Relaxed structures from a DFT study of SiH adsorbed on Si-terminated Mo3Si(110)

They can include metastable forms and reference structures, such as a clean host or a free molecule. Learned potentials proposed many of the starting structures, and made any amorphous part.

A slab (HMo48Si25), relaxed in rev-vdW-DF2 with the first 32 atoms held:
74
Lattice="11.9807 0 0 -3.9936 11.2955 0 0 0 22.5" pbc="T T F"
Si 5.99 0 6
Si 9.984 1.412 6
Si 1.997 2.824 6
Si 5.99 4.236 6
Si -1.997 5.648 6
Si 1.997 7.06 6
Si 5.99 8.472 6
Si -1.997 9.884 6
Mo 0.499 0.706 6.865
Mo 3.494 0.706 6.865
Mo -0.499 3.53 6.865
Mo 8.486 3.53 6.865
Mo 4.493 6.354 6.865
Mo 7.488 6.354 6.865
Mo 0.499 9.178 6.865
Mo 3.494 9.178 6.865
Mo 7.987 0.706 7.729
Mo 5.99 2.118 7.729
Mo 3.994 3.53 7.729
Mo 1.997 4.942 7.729
Mo 0 6.354 7.729
Mo -1.997 7.766 7.729
Mo 7.987 9.178 7.729
Mo 5.99 10.589 7.729
Mo 1.498 2.118 8.594
Mo 10.483 2.118 8.594
Mo 6.489 4.942 8.594
Mo 9.485 4.942 8.594
Mo 2.496 7.766 8.594
Mo 5.491 7.766 8.594
Mo -1.498 10.589 8.594
Mo 1.498 10.589 8.594
Si 0.008 0.003 9.421
Si 3.985 1.398 9.435
Si 7.997 2.834 9.436
Si -0.01 4.226 9.436
Si 4.002 5.662 9.435
Si 7.979 7.057 9.421
Si 0.005 8.485 9.438
Si 3.989 9.87 9.438
Mo 9.431 0.62 10.322
Mo 6.55 0.789 10.318
Mo 5.429 3.441 10.318
Mo 2.557 3.62 10.318
Mo 1.436 6.271 10.318
Mo -1.445 6.441 10.322
Mo -2.551 9.098 10.338
Mo 6.544 9.258 10.339
Mo 1.994 0.708 11.143
Mo 5.992 6.353 11.144
Mo 0.002 2.132 11.159
Mo 9.983 3.53 11.158
Mo 7.984 4.928 11.159
Mo 3.986 7.755 11.155
Mo 1.997 9.178 11.16
Mo 0.007 10.601 11.155
Mo 4.444 2.057 12.111
Mo 7.537 2.178 12.108
Mo 0.447 4.883 12.108
Mo 3.54 5.004 12.111
Mo 8.388 7.607 12.109
Mo -0.438 7.832 12.102
Mo 4.43 10.525 12.103
Mo 7.583 10.749 12.109
Si 6.034 0.068 12.69
Si 9.936 1.358 12.705
Si 2.042 2.89 12.683
Si 5.943 4.171 12.683
Si -1.952 5.703 12.705
Si 1.951 6.993 12.69
Si 5.995 8.533 12.721
Si -2.003 9.825 12.72
Si 7.987 9.175 14.03
H 7.985 9.181 15.526

A slab (HMo48Si25), relaxed in rev-vdW-DF2 with the first 32 atoms held:
74
Lattice="11.9807 0 0 -3.9936 11.2955 0 0 0 22.5" pbc="T T F"
Si 5.99 0 6
Si 9.984 1.412 6
Si 1.997 2.824 6
Si 5.99 4.236 6
Si -1.997 5.648 6
Si 1.997 7.06 6
Si 5.99 8.472 6
Si -1.997 9.884 6
Mo 0.499 0.706 6.865
Mo 3.494 0.706 6.865
Mo -0.499 3.53 6.865
Mo 8.486 3.53 6.865
Mo 4.493 6.354 6.865
Mo 7.488 6.354 6.865
Mo 0.499 9.178 6.865
Mo 3.494 9.178 6.865
Mo 7.987 0.706 7.729
Mo 5.99 2.118 7.729
Mo 3.994 3.53 7.729
Mo 1.997 4.942 7.729
Mo 0 6.354 7.729
Mo -1.997 7.766 7.729
Mo 7.987 9.178 7.729
Mo 5.99 10.589 7.729
Mo 1.498 2.118 8.594
Mo 10.483 2.118 8.594
Mo 6.489 4.942 8.594
Mo 9.485 4.942 8.594
Mo 2.496 7.766 8.594
Mo 5.491 7.766 8.594
Mo -1.498 10.589 8.594
Mo 1.498 10.589 8.594
Si 0.013 0.014 9.436
Si 3.983 1.405 9.433
Si 7.995 2.835 9.426
Si -0.002 4.22 9.439
Si 4.003 5.665 9.436
Si 7.973 7.052 9.439
Si 3.992 9.873 9.431
Si 0.021 8.501 9.461
Mo 9.44 0.619 10.318
Mo 6.555 0.798 10.331
Mo 5.424 3.458 10.318
Mo 2.558 3.619 10.318
Mo 1.429 6.285 10.336
Mo -1.461 6.408 10.272
Mo -2.539 9.09 10.333
Mo 6.553 9.266 10.318
Mo 1.993 0.723 11.16
Mo -0.001 2.124 11.165
Mo 9.979 3.52 11.156
Mo 7.979 4.933 11.157
Mo 5.997 6.354 11.166
Mo 4.013 7.767 11.157
Mo 2.043 9.196 11.163
Mo 0.003 10.634 11.169
Mo 4.444 2.089 12.107
Mo 7.559 2.218 12.091
Mo 0.438 4.865 12.09
Mo 3.539 5.013 12.115
Mo 8.434 7.683 12.089
Mo -0.484 7.791 12.078
Mo 4.483 10.535 12.106
Mo 7.538 10.656 12.115
Si 6.077 0.123 12.712
Si 9.947 1.349 12.696
Si 2.038 2.9 12.694
Si 5.942 4.179 12.697
Si -1.968 5.689 12.671
Si 1.952 6.993 12.718
Si 6.048 8.536 12.694
Si -2.05 9.816 12.715
Si 0.717 9.436 13.43
H 0.982 9.802 14.859

A slab (HMo48Si25), relaxed in rev-vdW-DF2 with the first 32 atoms held:
74
Lattice="11.9807 0 0 -3.9936 11.2955 0 0 0 22.5" pbc="T T F"
Si 5.99 0 6
Si 9.984 1.412 6
Si 1.997 2.824 6
Si 5.99 4.236 6
Si -1.997 5.648 6
Si 1.997 7.06 6
Si 5.99 8.472 6
Si -1.997 9.884 6
Mo 0.499 0.706 6.865
Mo 3.494 0.706 6.865
Mo -0.499 3.53 6.865
Mo 8.486 3.53 6.865
Mo 4.493 6.354 6.865
Mo 7.488 6.354 6.865
Mo 0.499 9.178 6.865
Mo 3.494 9.178 6.865
Mo 7.987 0.706 7.729
Mo 5.99 2.118 7.729
Mo 3.994 3.53 7.729
Mo 1.997 4.942 7.729
Mo 0 6.354 7.729
Mo -1.997 7.766 7.729
Mo 7.987 9.178 7.729
Mo 5.99 10.589 7.729
Mo 1.498 2.118 8.594
Mo 10.483 2.118 8.594
Mo 6.489 4.942 8.594
Mo 9.485 4.942 8.594
Mo 2.496 7.766 8.594
Mo 5.491 7.766 8.594
Mo -1.498 10.589 8.594
Mo 1.498 10.589 8.594
Si -0.002 0.02 9.441
Si 3.987 1.402 9.441
Si 7.993 2.833 9.445
Si -0.002 4.223 9.428
Si 4.012 5.653 9.441
Si 7.974 7.053 9.429
Si 0.003 8.476 9.432
Si 3.986 9.875 9.441
Mo 9.386 0.664 10.338
Mo 6.543 0.784 10.293
Mo 5.482 3.424 10.337
Mo 2.562 3.614 10.316
Mo 1.449 6.265 10.309
Mo -1.444 6.431 10.349
Mo -2.565 9.103 10.309
Mo 6.545 9.269 10.316
Mo 9.998 3.545 11.121
Mo 7.995 4.96 11.125
Mo 1.992 0.702 11.165
Mo 0.004 2.124 11.159
Mo 5.993 6.36 11.16
Mo 3.99 7.761 11.165
Mo 1.986 9.165 11.157
Mo -0.011 10.577 11.156
Mo 4.433 2.028 12.08
Mo 0.47 4.889 12.094
Mo 3.533 5.001 12.115
Mo 8.444 7.722 12.094
Mo -0.446 7.843 12.093
Mo 4.426 10.505 12.081
Mo 7.528 10.649 12.115
Mo 7.554 2.216 12.328
Si 6.029 0.057 12.664
Si 9.971 1.33 12.705
Si 2.039 2.889 12.688
Si 5.912 4.197 12.705
Si 1.952 6.992 12.691
Si 6.035 8.535 12.688
Si -2.048 9.82 12.691
Si -1.947 5.721 12.78
Si 8.781 3.921 13.624
H 7.336 1.913 13.997

A slab (HMo48Si25), relaxed in rev-vdW-DF2 with the first 32 atoms held:
74
Lattice="11.9807 0 0 -3.9936 11.2955 0 0 0 22.5" pbc="T T F"
Si 5.99 0 6
Si 9.984 1.412 6
Si 1.997 2.824 6
Si 5.99 4.236 6
Si -1.997 5.648 6
Si 1.997 7.06 6
Si 5.99 8.472 6
Si -1.997 9.884 6
Mo 0.499 0.706 6.865
Mo 3.494 0.706 6.865
Mo -0.499 3.53 6.865
Mo 8.486 3.53 6.865
Mo 4.493 6.354 6.865
Mo 7.488 6.354 6.865
Mo 0.499 9.178 6.865
Mo 3.494 9.178 6.865
Mo 7.987 0.706 7.729
Mo 5.99 2.118 7.729
Mo 3.994 3.53 7.729
Mo 1.997 4.942 7.729
Mo 0 6.354 7.729
Mo -1.997 7.766 7.729
Mo 7.987 9.178 7.729
Mo 5.99 10.589 7.729
Mo 1.498 2.118 8.594
Mo 10.483 2.118 8.594
Mo 6.489 4.942 8.594
Mo 9.485 4.942 8.594
Mo 2.496 7.766 8.594
Mo 5.491 7.766 8.594
Mo -1.498 10.589 8.594
Mo 1.498 10.589 8.594
Si 0.004 0.014 9.44
Si 3.989 1.401 9.437
Si 7.991 2.832 9.433
Si -0.008 4.226 9.434
Si 4.009 5.658 9.439
Si 7.976 7.048 9.439
Si 0.008 8.483 9.428
Si 3.991 9.89 9.451
Mo 9.423 0.652 10.345
Mo 6.549 0.79 10.312
Mo 5.448 3.441 10.321
Mo 2.56 3.616 10.316
Mo 1.439 6.268 10.319
Mo -1.437 6.442 10.318
Mo -2.56 9.091 10.318
Mo 6.539 9.262 10.311
Mo 0.019 2.137 11.149
Mo 9.988 3.538 11.148
Mo 1.995 9.172 11.149
Mo -0.006 10.578 11.149
Mo 2 0.705 11.156
Mo 7.991 4.946 11.164
Mo 5.994 6.357 11.165
Mo 3.99 7.755 11.164
Mo 4.444 2.035 12.095
Mo 0.458 4.88 12.108
Mo 3.543 4.995 12.113
Mo 8.436 7.705 12.112
Mo -0.452 7.829 12.106
Mo 4.389 10.5 12.125
Mo 7.549 10.652 12.077
Mo 7.576 2.222 12.177
Si 6.008 0.064 12.678
Si 10.037 1.385 12.733
Si 2.052 2.888 12.687
Si 5.948 4.166 12.697
Si -1.95 5.714 12.686
Si 1.954 6.994 12.689
Si 6.026 8.55 12.695
Si -2.04 9.816 12.688
H 7.526 2.044 14.033
Si 8.393 0.63 14.298
